Relaxed structures from a DFT study of anatase TiO2 with 2 Y for Ti and 1 O vacancy in 8 formula units; lowest arrangement found, stress-free

They can include metastable forms, forms that only their symmetry keeps from distorting, and reference structures, such as a clean host or a free molecule. Many lattices were held, and may come from another functional. Learned potentials proposed many of the starting structures, and made any amorphous part.

A crystal, started in the anatase structure (15 O, 6 Ti and 2 Y atoms), loosely relaxed in PBEsol with the lattice free:
23
Lattice="3.7379 3.9361 0.119 3.5011 -3.7035 -0.252 0.1627 -0.4762 -10.5604" pbc="T T T"
O 3.986 -2.675 -10.345
O 4.313 1.099 -10.089
O 3.297 -0.7 -8.855
O 3.638 2.906 -8.665
Ti 3.691 1.043 -8.197
Y 3.578 -2.782 -8.044
O 2.177 1.265 -7.179
O 5.153 0.881 -7.075
O 3.362 -1.432 -6.197
O 4.01 3.237 -5.95
Y 5.421 -0.973 -5.721
Ti 1.729 -1.546 -5.464
O 5.198 0.852 -4.355
O 2.038 -0.512 -3.929
O 5.491 -1.507 -3.475
Ti 5.505 0.124 -2.62
Ti 1.905 0.462 -2.491
O 3.51 -3.271 -2.382
O 3.788 0.55 -1.995
O 5.615 -0.489 -0.751
O 1.939 -0.406 -0.757
Ti 3.755 -0.244 -0.094
Ti 3.88 3.616 0.101

A crystal, started in the anatase structure (15 O, 6 Ti and 2 Y atoms), loosely relaxed in PBEsol with the lattice free:
23
Lattice="3.776 4.0142 -0.549 3.5171 -3.7557 0.4475 0.1273 1.2557 -10.6858" pbc="T T T"
O 3.866 3.664 -10.443
O 3.462 -1.232 -9.373
O 4.044 1.481 -9.12
Ti 3.742 0.009 -8.06
Y 3.846 3.524 -8.093
O 2.136 0.18 -7.271
O 5.216 -0.598 -7.232
O 4.068 2.111 -6.349
O 3.276 -2.4 -5.78
Y 1.873 1.862 -5.695
Ti 5.595 2.025 -5.322
O 5.375 0.242 -4.64
O 2.076 -0.079 -4.545
O 5.59 2.277 -3.343
O 5.111 -1.613 -2.94
Ti 1.819 0.45 -2.792
Ti 5.41 0.506 -2.812
O 7.274 0.47 -2.284
O 3.608 0.833 -2.229
O 5.394 0.07 -0.762
Ti 3.784 3.949 -0.83
O 1.911 0.086 -0.579
Ti 3.678 0.636 -0.286

A crystal, started in the anatase structure (15 O, 6 Ti and 2 Y atoms), relaxed in PBEsol with the lattice free:
23
Lattice="3.5597 3.7699 -0.1641 3.7348 -3.9434 0.2339 -0.0901 0.4929 -10.5066" pbc="T T T"
Ti 3.548 -3.182 -10.275
O 3.287 2.706 -10.206
O 3.318 -1.133 -9.978
O 4.023 0.959 -8.722
O 3.866 -3.111 -8.425
Ti 3.614 2.772 -8.259
Y 3.708 -0.993 -7.692
O 2.109 2.597 -7.302
O 1.549 -0.783 -6.908
O 3.867 0.662 -6.014
O 3.446 -2.353 -5.853
Y 1.747 1.085 -5.584
Ti 5.322 1.535 -5.4
O 1.514 -0.708 -4.217
O 5.543 0.477 -3.849
O 1.721 1.678 -3.332
Ti 1.716 0.044 -2.487
Ti 5.399 -0.506 -2.421
O 3.526 3.375 -2.153
O 3.477 -0.443 -2.082
O 5.363 0.251 -0.633
O 1.721 0.471 -0.56
Ti 3.565 0.127 0.006

A crystal, started in the anatase structure (15 O, 6 Ti and 2 Y atoms), relaxed in r2SCAN+rVV10 with the lattice free:
23
Lattice="3.5341 3.711 -0.0596 3.6585 -3.8281 0.2464 -0.256 0.3461 -10.6217" pbc="T T T"
Ti 3.222 -3.119 -10.388
O 2.837 2.622 -10.109
O 2.92 -1.097 -9.976
O 3.989 0.924 -8.825
O 3.869 -3.071 -8.603
Ti 3.548 2.684 -8.248
Y 3.615 -1.013 -7.762
O 2.075 2.506 -7.264
O 1.472 -0.845 -6.937
O 3.332 -2.434 -5.963
O 3.77 0.538 -6.008
Y 1.677 1.025 -5.548
Ti 5.202 1.421 -5.386
O 1.393 -0.82 -4.233
O 5.457 0.328 -3.82
O 1.659 1.517 -3.315
Ti 1.624 -0.119 -2.479
Ti 5.27 -0.566 -2.346
O 3.35 -0.588 -1.99
O 3.431 3.128 -1.964
O 5.187 0.447 -0.67
O 1.591 0.616 -0.65
Ti 3.437 0.292 0.061

A crystal, started in the anatase structure (15 O, 6 Ti and 2 Y atoms), relaxed in LDA with the lattice free:
23
Lattice="3.5319 3.6908 -0.0911 3.6479 -3.8015 0.2392 -0.2002 0.3848 -10.4759" pbc="T T T"
Ti 3.293 -3.059 -10.248
O 2.951 2.611 -10.031
O 3.023 -1.093 -9.869
O 4.012 0.927 -8.704
O 3.861 -3.041 -8.457
Ti 3.547 2.675 -8.159
Y 3.609 -0.989 -7.662
O 2.065 2.502 -7.196
O 1.485 -0.82 -6.837
O 3.764 0.577 -5.968
O 3.341 -2.396 -5.886
Y 1.689 1.037 -5.491
Ti 5.205 1.453 -5.369
O 1.434 -0.78 -4.177
O 5.44 0.375 -3.813
O 1.674 1.55 -3.281
Ti 1.647 -0.07 -2.447
Ti 5.282 -0.514 -2.344
O 3.379 -0.517 -1.972
O 3.449 3.175 -1.992
O 5.214 0.435 -0.657
O 1.622 0.574 -0.608
Ti 3.461 0.274 0.034
